Relaxed structures from a DFT study of the reaction O-H* + O-Sn(NMe2)3* → (O)2Sn(NMe2)2* + HNMe2 (later ligand exchange; following O-H* + Sn(NMe2)4 → O-Sn(NMe2)3* + HNMe2; the grafted Sn is bonded to one O of the surface) on hydroxylated bixbyite In2O3(111), with 3.4 bridging OH per nm²

They can include metastable forms and reference structures, such as a clean host or a free molecule. Learned potentials proposed many of the starting structures, and made any amorphous part.

A slab (C6H29In48N3O78Sn), relaxed in r2SCAN+rVV10 with the first 49 atoms held:
165
Lattice="14.3236 0 0 -7.1618 12.4046 0 0 0 27.5" pbc="T T F"
H 4.276 0.312 6.001
H 11.913 3.546 6
H 5.291 8.563 6
H 0.086 6.326 6.257
H -1.729 9.163 6.256
H 1.632 9.319 6.257
O 4.125 0.157 6.938
O 12.12 3.493 6.937
O 5.232 8.755 6.94
O -0.043 6.332 7.211
O 1.694 9.202 7.21
O -1.659 9.272 7.21
O 3.449 5.996 7.621
O -3.697 6.417 7.621
O 0.241 12.394 7.621
O 8.838 3.029 7.812
O 5.363 3.233 7.812
O 7.277 6.14 7.812
O 10.528 0.131 7.859
O 2.008 3.218 7.858
O 8.942 9.053 7.859
In -1.904 5.331 8.169
In 3.492 8.091 8.17
In -1.595 11.385 8.169
In 3.666 1.933 8.328
In 7.031 1.986 8.265
In 10.812 2.209 8.328
In 9.084 5.096 8.264
In 5.364 5.319 8.264
In 7 8.26 8.328
In -0.003 8.269 8.389
In 1.7 5.216 8.525
In -3.497 8.32 8.525
In 1.79 11.269 8.525
In 0.347 2.245 8.673
In -5.394 10.978 8.673
In 5.04 11.583 8.672
O 1.87 0.644 8.817
O 12.826 1.298 8.816
O 6.782 10.46 8.818
O -0.257 4.351 9.133
O 3.517 10.007 9.134
O -3.268 10.448 9.133
O 5.279 0.783 9.196
O 11.002 4.181 9.196
O 5.197 7.437 9.195
O -1.653 7.294 9.305
O 1.667 7.327 9.305
O -0.021 10.185 9.306
O 7.317 2.255 10.323
O 5.457 4.944 10.325
O 8.723 5.215 10.329
O 10.553 1.845 10.525
O 3.479 2.342 10.524
O 7.45 8.219 10.525
O 1.942 4.886 10.689
O -3.909 8.281 10.689
O 1.961 11.639 10.694
O 0.296 2.023 10.846
O -5.561 11.143 10.848
O 5.247 11.642 10.851
In 2.055 0.873 11.176
In 5.411 1.288 11.2
In 12.541 1.344 11.158
In 10.505 4.051 11.206
In 5.569 7.073 11.203
In 6.882 10.191 11.164
In 0.006 4.141 11.309
In -3.585 10.336 11.308
In 3.554 10.311 11.336
In 7.166 4.137 11.367
In -2.058 7.396 11.45
In 8.759 1.2 11.451
In 3.822 4.218 11.451
In 1.793 6.932 11.462
In 8.903 6.99 11.461
In 0.278 10.482 11.465
O -0.29 6.256 11.772
O 1.88 9.007 11.823
O -1.611 9.534 11.755
O -1.926 3.392 11.939
O 5.199 9.04 11.943
O -3.265 12.386 11.954
O 6.874 0.064 12.111
O 10.847 5.933 12.133
O 3.773 6.413 12.121
O 5.607 3.041 12.374
O 8.891 3.332 12.377
O 6.995 6.035 12.38
O 12.671 0.947 13.292
O 1.65 0.975 13.324
O 7.193 10.484 13.311
O 9.134 0.852 13.458
O 0.274 3.948 13.492
O 3.335 4.058 13.452
O 9.028 7.488 13.463
O -3.878 10.203 13.492
O 3.566 10.626 13.512
O 1.504 6.939 13.831
O -1.859 7.636 13.801
O 0.352 10.258 13.757
In -0.354 6.032 13.938
In -1.768 9.708 13.923
In -1.681 3.06 14.099
In 2.06 9.054 14.081
In 5.369 9.424 14.097
In -3.674 12.345 14.118
In 7.156 12.397 14.236
In 7.326 0.024 14.283
In 3.528 6.033 14.303
In 10.656 6.35 14.323
In 10.867 0.181 14.408
In 5.243 3.154 14.444
In 1.9 2.926 14.462
In 8.975 2.953 14.451
In 7.287 6.29 14.45
In 8.754 9.297 14.465
O -2.001 5.063 14.779
O 3.851 8.1 14.758
O -1.782 11.621 14.796
O 7.063 2.115 14.896
O 8.964 5.052 14.899
O 5.485 5.216 14.905
O 10.908 2.276 15.011
O 3.686 1.836 15.053
O 6.923 8.301 15.055
O 0.029 1.939 15.404
O -5.49 11.404 15.411
O 5.444 11.461 15.367
O 2.231 4.732 15.741
O -4.101 8.126 15.714
O 1.997 12.032 15.752
H -0.561 8.324 16.103
H -0.419 10.093 16.284
H 5.188 11.293 16.308
H -0.123 1.945 16.355
N 1.413 9.014 16.44
H -5.434 11.513 16.366
H 2.603 4.569 16.614
H 1.363 6.913 16.632
H -4.31 7.927 16.631
C -0.044 9.13 16.642
H 2.934 7.64 16.935
H 4.679 8.786 16.976
C 1.867 7.771 17.088
Sn 2.23 10.808 17.223
H 7.283 0.494 17.598
H -0.317 9.034 17.701
N 4.221 10.694 17.765
C 4.876 9.388 17.865
H 5.961 9.535 17.919
H 1.638 7.767 18.163
H -0.932 11.707 18.389
C -0.019 12.311 18.508
H 11.223 0.114 18.815
H 4.573 8.821 18.758
N 1.162 11.512 18.789
C 4.554 11.549 18.903
H 5.638 11.715 18.922
H 6.969 0.61 19.332
H 4.272 11.111 19.871
H 0.173 10.019 19.959
C 1.035 10.706 19.985
H 1.935 10.107 20.148
H 0.906 11.351 20.865

A slab (C6H29In48N3O78Sn), relaxed in r2SCAN+rVV10 with the first 49 atoms held:
165
Lattice="14.3236 0 0 -7.1618 12.4046 0 0 0 27.5" pbc="T T F"
H 4.276 0.312 6.001
H 11.913 3.546 6
H 5.291 8.563 6
H 0.086 6.326 6.257
H -1.729 9.163 6.256
H 1.632 9.319 6.257
O 4.125 0.157 6.938
O 12.12 3.493 6.937
O 5.232 8.755 6.94
O -0.043 6.332 7.211
O 1.694 9.202 7.21
O -1.659 9.272 7.21
O 3.449 5.996 7.621
O -3.697 6.417 7.621
O 0.241 12.394 7.621
O 8.838 3.029 7.812
O 5.363 3.233 7.812
O 7.277 6.14 7.812
O 10.528 0.131 7.859
O 2.008 3.218 7.858
O 8.942 9.053 7.859
In -1.904 5.331 8.169
In 3.492 8.091 8.17
In -1.595 11.385 8.169
In 3.666 1.933 8.328
In 7.031 1.986 8.265
In 10.812 2.209 8.328
In 9.084 5.096 8.264
In 5.364 5.319 8.264
In 7 8.26 8.328
In -0.003 8.269 8.389
In 1.7 5.216 8.525
In -3.497 8.32 8.525
In 1.79 11.269 8.525
In 0.347 2.245 8.673
In -5.394 10.978 8.673
In 5.04 11.583 8.672
O 1.87 0.644 8.817
O 12.826 1.298 8.816
O 6.782 10.46 8.818
O -0.257 4.351 9.133
O 3.517 10.007 9.134
O -3.268 10.448 9.133
O 5.279 0.783 9.196
O 11.002 4.181 9.196
O 5.197 7.437 9.195
O -1.653 7.294 9.305
O 1.667 7.327 9.305
O -0.021 10.185 9.306
O 7.317 2.255 10.323
O 5.457 4.944 10.326
O 8.723 5.215 10.329
O 10.553 1.845 10.525
O 3.479 2.342 10.525
O 7.45 8.219 10.525
O 1.942 4.886 10.69
O -3.909 8.281 10.689
O 1.961 11.64 10.694
O 0.296 2.023 10.846
O -5.561 11.143 10.847
O 5.247 11.642 10.851
In 2.055 0.873 11.176
In 5.411 1.289 11.2
In 12.541 1.344 11.158
In 10.506 4.051 11.207
In 5.569 7.074 11.203
In 6.882 10.191 11.164
In 0.006 4.141 11.309
In -3.585 10.336 11.308
In 3.554 10.311 11.335
In 7.166 4.137 11.367
In -2.058 7.396 11.45
In 8.76 1.2 11.451
In 3.822 4.218 11.451
In 1.793 6.932 11.461
In 8.903 6.99 11.461
In 0.278 10.482 11.464
O -0.29 6.256 11.772
O 1.879 9.008 11.823
O -1.611 9.534 11.755
O -1.926 3.392 11.939
O 5.199 9.04 11.943
O -3.264 12.386 11.954
O 6.874 0.064 12.111
O 10.847 5.933 12.133
O 3.772 6.413 12.121
O 5.607 3.041 12.374
O 8.891 3.332 12.378
O 6.995 6.035 12.38
O 12.671 0.946 13.291
O 1.65 0.975 13.324
O 7.194 10.483 13.31
O 9.134 0.852 13.458
O 0.274 3.948 13.492
O 3.335 4.058 13.452
O 9.027 7.488 13.463
O -3.878 10.203 13.492
O 3.565 10.625 13.511
O 1.504 6.939 13.831
O -1.859 7.636 13.802
O 0.352 10.258 13.758
In -0.353 6.032 13.939
In -1.768 9.708 13.923
In -1.681 3.059 14.099
In 2.06 9.054 14.08
In 5.369 9.425 14.097
In -3.674 12.345 14.118
In 7.156 12.396 14.236
In 7.325 0.024 14.283
In 3.528 6.033 14.303
In -3.667 6.35 14.323
In 10.867 0.18 14.408
In 5.243 3.154 14.444
In 1.9 2.926 14.461
In 8.975 2.953 14.452
In 7.287 6.29 14.451
In 8.755 9.297 14.465
O -2 5.063 14.779
O 3.851 8.101 14.758
O -1.782 11.622 14.796
O 7.062 2.114 14.896
O 8.964 5.052 14.899
O 5.485 5.216 14.906
O 10.908 2.275 15.01
O 3.686 1.836 15.053
O 6.923 8.301 15.056
O 0.029 1.939 15.404
O -5.491 11.404 15.411
O 5.444 11.458 15.364
O 2.231 4.732 15.741
O -4.1 8.126 15.713
O 2 12.033 15.755
H -0.563 8.329 16.109
H -0.416 10.098 16.287
H 5.185 11.28 16.304
H -0.124 1.945 16.355
N 1.414 9.014 16.441
H -5.438 11.513 16.366
H 2.601 4.57 16.615
H 1.355 6.913 16.635
H -4.308 7.928 16.631
C -0.042 9.135 16.646
H 2.932 7.634 16.928
H 4.682 8.768 16.985
C 1.865 7.77 17.088
Sn 2.237 10.804 17.222
H 7.293 0.488 17.613
H -0.313 9.041 17.706
N 4.232 10.686 17.752
C 4.876 9.376 17.871
H 5.962 9.516 17.931
H 1.643 7.768 18.164
H -0.915 11.704 18.42
C 0 12.308 18.527
H 11.251 0.124 18.772
H 4.561 8.82 18.766
N 1.183 11.508 18.797
C 4.576 11.558 18.875
H 5.661 11.716 18.886
H 6.998 0.61 19.351
H 4.295 11.138 19.851
H 0.203 10.015 19.976
C 1.066 10.701 19.993
H 1.967 10.101 20.147
H 0.946 11.346 20.875

A slab (C6H29In48N3O78Sn), relaxed in r2SCAN+rVV10 with the first 49 atoms held:
165
Lattice="14.3236 0 0 -7.1618 12.4046 0 0 0 27.5" pbc="T T F"
H 4.276 0.312 6.001
H 11.913 3.546 6
H 5.291 8.563 6
H 0.086 6.326 6.257
H -1.729 9.163 6.256
H 1.632 9.319 6.257
O 4.125 0.157 6.938
O 12.12 3.493 6.937
O 5.232 8.755 6.94
O -0.043 6.332 7.211
O 1.694 9.202 7.21
O -1.659 9.272 7.21
O 3.449 5.996 7.621
O -3.697 6.417 7.621
O 0.241 12.394 7.621
O 8.838 3.029 7.812
O 5.363 3.233 7.812
O 7.277 6.14 7.812
O 10.528 0.131 7.859
O 2.008 3.218 7.858
O 8.942 9.053 7.859
In -1.904 5.331 8.169
In 3.492 8.091 8.17
In -1.595 11.385 8.169
In 3.666 1.933 8.328
In 7.031 1.986 8.265
In 10.812 2.209 8.328
In 9.084 5.096 8.264
In 5.364 5.319 8.264
In 7 8.26 8.328
In -0.003 8.269 8.389
In 1.7 5.216 8.525
In -3.497 8.32 8.525
In 1.79 11.269 8.525
In 0.347 2.245 8.673
In -5.394 10.978 8.673
In 5.04 11.583 8.672
O 1.87 0.644 8.817
O 12.826 1.298 8.816
O 6.782 10.46 8.818
O -0.257 4.351 9.133
O 3.517 10.007 9.134
O -3.268 10.448 9.133
O 5.279 0.783 9.196
O 11.002 4.181 9.196
O 5.197 7.437 9.195
O -1.653 7.294 9.305
O 1.667 7.327 9.305
O -0.021 10.185 9.306
O 7.316 2.255 10.323
O 5.457 4.944 10.326
O 8.723 5.215 10.329
O 10.553 1.845 10.525
O 3.479 2.342 10.525
O 7.449 8.219 10.525
O 1.942 4.886 10.69
O -3.909 8.281 10.689
O 1.961 11.639 10.694
O 0.296 2.023 10.846
O -5.561 11.143 10.848
O 5.247 11.642 10.852
In 2.055 0.873 11.176
In 5.411 1.288 11.2
In 12.541 1.344 11.158
In 10.505 4.051 11.206
In 5.569 7.074 11.203
In 6.882 10.191 11.164
In 0.006 4.141 11.309
In -3.585 10.336 11.308
In 3.554 10.311 11.335
In 7.166 4.137 11.367
In -2.058 7.396 11.45
In 8.759 1.2 11.45
In 3.822 4.217 11.451
In 1.793 6.932 11.461
In 8.903 6.99 11.462
In 0.278 10.482 11.464
O -0.29 6.256 11.772
O 1.879 9.007 11.823
O -1.611 9.534 11.755
O -1.926 3.392 11.939
O 5.199 9.04 11.943
O -3.265 12.386 11.954
O 6.874 0.064 12.112
O 10.847 5.933 12.133
O 3.773 6.413 12.121
O 5.608 3.04 12.375
O 8.891 3.332 12.378
O 6.995 6.035 12.38
O 12.671 0.947 13.291
O 1.65 0.975 13.324
O 7.193 10.484 13.311
O 9.134 0.853 13.457
O 0.274 3.948 13.493
O 3.335 4.058 13.452
O 9.028 7.488 13.463
O -3.879 10.203 13.492
O 3.565 10.625 13.512
O 1.505 6.938 13.831
O -1.859 7.636 13.802
O 0.351 10.257 13.757
In -0.354 6.032 13.938
In -1.769 9.709 13.923
In -1.682 3.059 14.099
In 2.06 9.053 14.08
In 5.37 9.425 14.098
In -3.675 12.345 14.118
In 7.155 12.397 14.236
In 7.325 0.024 14.283
In 3.529 6.033 14.303
In -3.668 6.35 14.323
In 10.867 0.181 14.407
In 5.243 3.154 14.444
In 1.899 2.926 14.462
In 8.975 2.953 14.452
In 7.287 6.29 14.451
In 8.754 9.297 14.466
O -2.001 5.063 14.779
O 3.851 8.1 14.758
O -1.783 11.622 14.796
O 7.062 2.115 14.893
O 8.964 5.052 14.898
O 5.485 5.217 14.906
O 10.908 2.275 15.011
O 3.685 1.836 15.053
O 6.923 8.301 15.056
O 0.028 1.939 15.405
O -5.491 11.404 15.411
O 5.443 11.46 15.364
O 2.23 4.733 15.741
O -4.103 8.126 15.716
O 1.995 12.033 15.751
H -0.558 8.318 16.101
H -0.419 10.087 16.285
H 5.183 11.29 16.305
H -0.125 1.944 16.355
N 1.415 9.011 16.438
H -5.435 11.513 16.366
H 2.601 4.57 16.614
H 1.368 6.91 16.629
H -4.317 7.926 16.632
C -0.042 9.125 16.642
H 2.939 7.639 16.926
H 4.692 8.783 17.008
C 1.872 7.769 17.085
Sn 2.231 10.805 17.219
H 7.269 0.463 17.6
H -0.315 9.026 17.7
N 4.225 10.704 17.758
C 4.887 9.404 17.884
H 5.972 9.561 17.929
H 1.647 7.763 18.16
H -0.931 11.68 18.418
C -0.019 12.29 18.519
H 11.236 0.156 18.752
H 4.593 8.855 18.79
N 1.168 11.498 18.793
C 4.551 11.587 18.878
H 5.637 11.738 18.908
H 6.976 0.599 19.336
H 0.198 9.973 19.939
H 4.248 11.182 19.854
C 1.044 10.68 19.98
H 1.955 10.1 20.15
H 0.888 11.314 20.864

A slab (C6H29In48N3O78Sn), relaxed in r2SCAN+rVV10 with the first 49 atoms held:
165
Lattice="14.3236 0 0 -7.1618 12.4046 0 0 0 27.5" pbc="T T F"
H 4.276 0.312 6.001
H 11.913 3.546 6
H 5.291 8.563 6
H 0.086 6.326 6.257
H -1.729 9.163 6.256
H 1.632 9.319 6.257
O 4.125 0.157 6.938
O 12.12 3.493 6.937
O 5.232 8.755 6.94
O -0.043 6.332 7.211
O 1.694 9.202 7.21
O -1.659 9.272 7.21
O 3.449 5.996 7.622
O -3.696 6.416 7.621
O 0.241 12.394 7.621
O 8.838 3.029 7.812
O 5.363 3.233 7.812
O 7.277 6.14 7.812
O 10.528 0.13 7.859
O 2.008 3.218 7.858
O 8.942 9.052 7.859
In -1.904 5.331 8.169
In 3.492 8.091 8.17
In -1.595 11.385 8.169
In 3.666 1.933 8.328
In 7.031 1.986 8.265
In 10.812 2.209 8.328
In 9.084 5.096 8.264
In 5.364 5.319 8.264
In 7 8.26 8.328
In -0.003 8.269 8.389
In 1.7 5.216 8.525
In -3.497 8.32 8.525
In 1.79 11.269 8.525
In 0.347 2.245 8.673
In -5.394 10.978 8.673
In 5.04 11.583 8.672
O 1.87 0.644 8.817
O 12.826 1.298 8.816
O 6.782 10.46 8.818
O -0.257 4.351 9.133
O 3.517 10.007 9.134
O -3.268 10.448 9.133
O 5.279 0.783 9.196
O 11.002 4.181 9.196
O 5.198 7.437 9.195
O -1.653 7.294 9.305
O 1.667 7.327 9.305
O -0.021 10.185 9.306
O 5.46 4.946 10.324
O 8.722 5.168 10.34
O 7.341 2.205 10.352
O 3.477 2.351 10.511
O 7.45 8.204 10.52
O 10.532 1.828 10.58
O 1.95 4.892 10.68
O -3.906 8.262 10.679
O 1.951 11.662 10.727
O 0.305 2.03 10.834
O -5.561 11.141 10.831
O 5.26 11.645 10.839
In 2.061 0.873 11.145
In 12.553 1.349 11.141
In 5.415 1.288 11.196
In 10.484 4.008 11.221
In 5.569 7.071 11.206
In 6.889 10.177 11.164
In 0.015 4.152 11.293
In -3.588 10.326 11.294
In 3.576 10.34 11.317
In 7.164 4.101 11.374
In 3.82 4.225 11.447
In 1.789 6.935 11.447
In 8.904 6.966 11.45
In -2.062 7.377 11.444
In 0.261 10.499 11.465
In 8.759 1.18 11.617
O -0.282 6.261 11.767
O 1.877 9.036 11.771
O -1.6 9.532 11.759
O -1.907 3.401 11.9
O -3.263 12.384 11.927
O 5.192 9.039 11.958
O 10.841 5.902 12.123
O 3.763 6.434 12.125
O 6.859 0.058 12.172
O 5.567 3.051 12.351
O 6.997 6.011 12.367
O 8.873 3.264 12.452
O 12.734 0.938 13.259
O 1.654 0.997 13.284
O 7.227 10.464 13.272
O 9.031 7.478 13.441
O -3.911 10.176 13.428
O 0.293 3.972 13.471
O 3.311 4.092 13.455
O 3.593 10.682 13.489
O 9.05 0.74 13.73
O 1.495 6.996 13.799
O -1.873 7.614 13.765
In -0.335 6.057 13.95
In 2.104 9.098 13.931
In -1.818 9.664 13.926
O 0.347 10.217 13.867
In -1.629 3.103 14.043
In 5.374 9.43 14.136
In -3.731 12.344 14.077
In -7.118 12.379 14.199
In 3.496 6.081 14.323
In 10.657 6.346 14.307
In 7.134 0.035 14.363
In 10.991 0.223 14.386
In 5.171 3.208 14.416
In 7.278 6.3 14.432
In 8.747 9.289 14.43
In 1.891 2.939 14.468
In 8.932 2.979 14.581
O 10.954 2.35 14.816
O -1.975 5.089 14.795
O 3.775 8.164 14.777
O -1.917 11.558 14.765
O 6.936 2.158 14.858
O 8.956 5.107 14.918
O 5.452 5.265 14.895
O 3.655 1.839 15.046
O 6.924 8.289 15.033
O 5.684 11.31 15.332
O 0.055 1.941 15.386
O -5.439 11.408 15.372
O 2.175 4.801 15.696
O -4.068 8.165 15.666
H 5.232 11.462 16.179
H -0.086 1.945 16.338
H -5.413 11.533 16.326
O 3.448 12.199 16.418
H 2.353 4.775 16.64
H -4.207 8.03 16.607
H -0.217 10.056 16.581
H 1.542 10.353 16.576
N 0.337 12.089 16.678
N 9.01 2.789 16.974
C 0.586 10.67 17
H 5.99 1.114 17.056
H 11.108 2.991 17.073
H 10.207 4.503 17.143
H -1.706 11.848 17.122
H 6.917 2.973 17.161
H 7.82 4.489 17.198
Sn 9.209 0.73 17.33
C 6.273 0.116 17.386
C 7.82 3.448 17.537
C 10.219 3.465 17.487
H 0.621 10.509 18.085
H 6.417 0.098 18.474
H 7.824 3.444 18.633
H 10.25 3.455 18.585
H 3.869 11.478 18.96
N 9.37 0.305 19.311
C 3.443 12.09 19.757
H 7.832 1.573 19.976
H 11.366 0.419 20.069
C 8.785 1.165 20.317
H 9.433 2.009 20.606
H 3.244 11.439 20.619
H 8.585 0.587 21.23

A slab (C4H22In48N2O78Sn), relaxed in r2SCAN+rVV10 with the first 49 atoms held:
155
Lattice="14.3236 0 0 -7.1618 12.4046 0 0 0 27.5" pbc="T T F"
H 4.276 0.312 6.001
H 11.913 3.546 6
H 5.291 8.563 6
H 0.086 6.326 6.257
H -1.729 9.163 6.256
H 1.632 9.319 6.257
O 4.125 0.157 6.938
O 12.12 3.493 6.937
O 5.232 8.755 6.94
O -0.043 6.332 7.211
O 1.694 9.202 7.21
O -1.659 9.272 7.21
O 3.449 5.996 7.622
O -3.696 6.416 7.621
O 0.241 12.394 7.621
O 8.838 3.029 7.812
O 5.363 3.233 7.812
O 7.277 6.14 7.812
O 10.528 0.13 7.859
O 2.008 3.218 7.858
O 8.942 9.052 7.859
In -1.904 5.331 8.169
In 3.492 8.091 8.17
In -1.595 11.385 8.169
In 3.666 1.933 8.328
In 7.031 1.986 8.265
In 10.812 2.209 8.328
In 9.084 5.096 8.264
In 5.364 5.319 8.264
In 7 8.26 8.328
In -0.003 8.269 8.389
In 1.7 5.216 8.525
In -3.497 8.32 8.525
In 1.79 11.269 8.525
In 0.347 2.245 8.673
In -5.394 10.978 8.673
In 5.04 11.583 8.672
O 1.87 0.644 8.817
O 12.826 1.298 8.816
O 6.782 10.46 8.818
O -0.257 4.351 9.133
O 3.517 10.007 9.134
O -3.268 10.448 9.133
O 5.279 0.783 9.196
O 11.002 4.181 9.196
O 5.198 7.437 9.195
O -1.653 7.294 9.305
O 1.667 7.327 9.305
O -0.021 10.185 9.306
O 7.339 2.217 10.35
O 5.452 4.938 10.326
O 8.724 5.176 10.343
O 3.469 2.343 10.524
O 7.451 8.201 10.51
O 10.533 1.846 10.554
O 1.945 4.883 10.676
O -3.898 8.28 10.69
O 1.963 11.654 10.715
O 0.288 2.027 10.842
O -5.545 11.142 10.828
O 5.257 11.641 10.848
In 2.042 0.869 11.182
In 5.398 1.297 11.192
In 12.532 1.348 11.151
In 10.486 4.033 11.215
In 5.561 7.08 11.214
In 6.897 10.172 11.173
In 0.005 4.152 11.29
In -3.58 10.34 11.316
In 3.576 10.3 11.304
In 7.161 4.109 11.373
In 1.781 6.918 11.445
In 0.274 10.483 11.436
In 3.814 4.221 11.459
In 8.903 6.981 11.45
In -2.058 7.398 11.452
In 8.786 1.186 11.574
O -0.293 6.263 11.764
O 1.838 9.011 11.764
O -1.587 9.548 11.787
O -1.923 3.416 11.915
O 5.201 9.039 11.978
O -3.268 12.399 11.969
O 6.879 0.055 12.111
O 10.844 5.921 12.121
O 3.756 6.418 12.125
O 5.583 3.04 12.374
O 8.885 3.266 12.447
O 6.993 6.016 12.364
O 7.298 10.44 13.245
O 1.587 0.964 13.321
O 12.575 1.007 13.277
O 9.033 7.488 13.44
O 3.481 10.599 13.431
O 0.301 3.989 13.452
O 3.298 4.067 13.463
O -3.86 10.183 13.475
O 9.113 0.797 13.701
O 1.487 6.971 13.804
O -1.86 7.627 13.788
In -0.35 6.048 13.946
In 2.09 9.045 13.942
O 0.372 10.252 13.926
In -1.604 3.08 14.043
In -1.778 9.689 13.968
In -3.752 12.329 14.127
In 7.159 0.058 14.23
In 5.386 9.472 14.198
In 7.094 12.349 14.229
In 3.499 6.058 14.33
In 10.651 6.351 14.299
In 5.142 3.178 14.434
In 7.26 6.312 14.428
In 8.755 9.295 14.443
In 3.808 12.396 14.441
In 1.852 2.92 14.482
In 8.841 2.989 14.564
O -1.993 5.062 14.78
O 3.792 8.13 14.763
O -1.847 11.62 14.792
O 6.929 2.103 14.871
O 8.934 5.088 14.861
O 5.459 5.227 14.895
O 3.62 1.829 15.056
O 10.939 2.485 15.079
O 6.936 8.284 15.054
O 5.536 11.365 15.215
O -0.049 1.981 15.36
O -5.452 11.39 15.395
O 2.168 4.78 15.7
O -4.079 8.12 15.68
H -0.443 1.986 16.26
O 10.13 0.032 16.401
H -5.426 11.496 16.351
H 2.345 4.748 16.644
H -4.231 7.98 16.619
Sn 10.715 1.776 16.942
N 9.028 2.944 17.196
H 10.104 4.754 17.224
H 7.787 1.271 17.505
H 8.38 4.912 17.532
H 6.977 2.836 17.596
C 9.257 4.289 17.731
H 5.657 12.237 17.74
N 12.6 1.924 17.755
C 7.892 2.297 17.857
H -1.742 4.011 18.022
C 13.066 0.683 18.379
H -0.166 0.733 18.482
C -1.417 3.111 18.548
H -0.331 3.179 18.681
H 9.435 4.274 18.815
H 7.996 2.297 18.95
H 12.65 0.518 19.383
H 12.454 3.098 19.55

A slab (C4H22In48N2O78Sn), relaxed in r2SCAN+rVV10 with the first 49 atoms held:
155
Lattice="14.3236 0 0 -7.1618 12.4046 0 0 0 27.5" pbc="T T F"
H 4.276 0.312 6.001
H 11.913 3.546 6
H 5.291 8.563 6
H 0.086 6.326 6.257
H -1.729 9.163 6.256
H 1.632 9.319 6.257
O 4.125 0.157 6.938
O 12.12 3.493 6.937
O 5.232 8.755 6.94
O -0.043 6.332 7.211
O 1.694 9.202 7.21
O -1.659 9.272 7.21
O 3.449 5.996 7.622
O -3.696 6.416 7.621
O 0.241 12.394 7.621
O 8.838 3.029 7.812
O 5.363 3.233 7.812
O 7.277 6.14 7.812
O 10.528 0.13 7.859
O 2.008 3.218 7.858
O 8.942 9.052 7.859
In -1.904 5.331 8.169
In 3.492 8.091 8.17
In -1.595 11.385 8.169
In 3.666 1.933 8.328
In 7.031 1.986 8.265
In 10.812 2.209 8.328
In 9.084 5.096 8.264
In 5.364 5.319 8.264
In 7 8.26 8.328
In -0.003 8.269 8.389
In 1.7 5.216 8.525
In -3.497 8.32 8.525
In 1.79 11.269 8.525
In 0.347 2.245 8.673
In -5.394 10.978 8.673
In 5.04 11.583 8.672
O 1.87 0.644 8.817
O 12.826 1.298 8.816
O 6.782 10.46 8.818
O -0.257 4.351 9.133
O 3.517 10.007 9.134
O -3.268 10.448 9.133
O 5.279 0.783 9.196
O 11.002 4.181 9.196
O 5.198 7.437 9.195
O -1.653 7.294 9.305
O 1.667 7.327 9.305
O -0.021 10.185 9.306
O 7.328 2.237 10.34
O 5.474 4.928 10.329
O 8.723 5.187 10.345
O 10.541 1.849 10.528
O 3.466 2.334 10.53
O 7.461 8.22 10.525
O 1.958 4.892 10.675
O -3.897 8.292 10.691
O 1.968 11.645 10.709
O 0.308 2.044 10.83
O 5.241 11.627 10.841
O -5.576 11.137 10.865
In 12.553 1.363 11.104
In 2.027 0.874 11.216
In 5.394 1.281 11.202
In 10.486 4.043 11.227
In 5.586 7.026 11.186
In 6.88 10.193 11.2
In 0.012 4.167 11.286
In -3.588 10.341 11.323
In 3.572 10.283 11.279
In 7.189 4.103 11.416
In 0.268 10.494 11.444
In 8.768 1.211 11.506
In 3.826 4.21 11.452
In 1.796 6.924 11.453
In 8.911 6.988 11.461
In -2.056 7.406 11.454
O -0.285 6.282 11.76
O 1.859 9.025 11.789
O -1.596 9.553 11.799
O -1.916 3.428 11.897
O 5.206 8.987 11.904
O -3.289 12.392 11.967
O 6.861 0.042 12.118
O 10.84 5.945 12.125
O 3.773 6.417 12.133
O 5.592 3.03 12.37
O 7.009 6.017 12.38
O 8.913 3.291 12.487
O 12.682 0.985 13.17
O 1.574 0.942 13.368
O 0.318 3.994 13.434
O 7.067 10.504 13.411
O 9.126 0.789 13.516
O 3.327 4.05 13.452
O 9.021 7.513 13.455
O -3.91 10.2 13.495
O 3.657 10.513 13.457
O 1.491 6.974 13.799
O -1.86 7.643 13.805
In -0.349 6.052 13.941
O 0.402 10.253 13.915
In -1.588 3.079 14.025
In 2.094 9.046 13.973
In -1.783 9.701 13.975
In 5.367 9.245 14.052
In -3.748 12.33 14.135
In 10.944 0.042 14.199
In 7.256 0.038 14.272
In 3.502 6.015 14.331
In -3.671 6.362 14.311
In 14.197 0.043 14.394
In 5.206 3.141 14.44
In 1.891 2.929 14.472
In 7.297 6.25 14.45
In 8.722 9.305 14.486
In 8.969 2.92 14.672
O -1.997 5.062 14.743
O 3.774 8.082 14.789
O -1.824 11.622 14.767
O 6.999 2.081 14.86
O 8.979 5.067 14.876
O 5.48 5.201 14.887
O 3.656 1.824 15.047
O 11.063 2.3 15.021
O 6.911 8.242 15.055
O 0.051 2.119 15.406
O -5.529 11.385 15.448
O 2.2 4.792 15.694
O -4.116 8.135 15.696
O 5.335 12.264 15.67
O 2.536 12.269 15.997
H -0.164 2.125 16.347
H -5.458 11.456 16.407
H 2.371 4.772 16.639
H -4.21 8.001 16.643
Sn 10.94 1.158 16.778
H 10.734 4.265 17
N 9.373 2.654 17.058
H 9.068 4.723 17.36
H 13.677 0.163 17.539
H 7.893 1.227 17.48
C 9.833 3.962 17.54
H 7.36 2.906 17.646
C 8.197 2.218 17.813
N 12.215 1.431 18.339
C 13.369 0.561 18.505
H 10.052 3.951 18.615
H 8.395 2.189 18.894
H -0.129 1.127 18.957
H 5.994 12.11 19.163
H 10.695 2.316 19.502
C 11.646 1.801 19.625
H 12.325 2.479 20.16
H 11.476 0.926 20.269
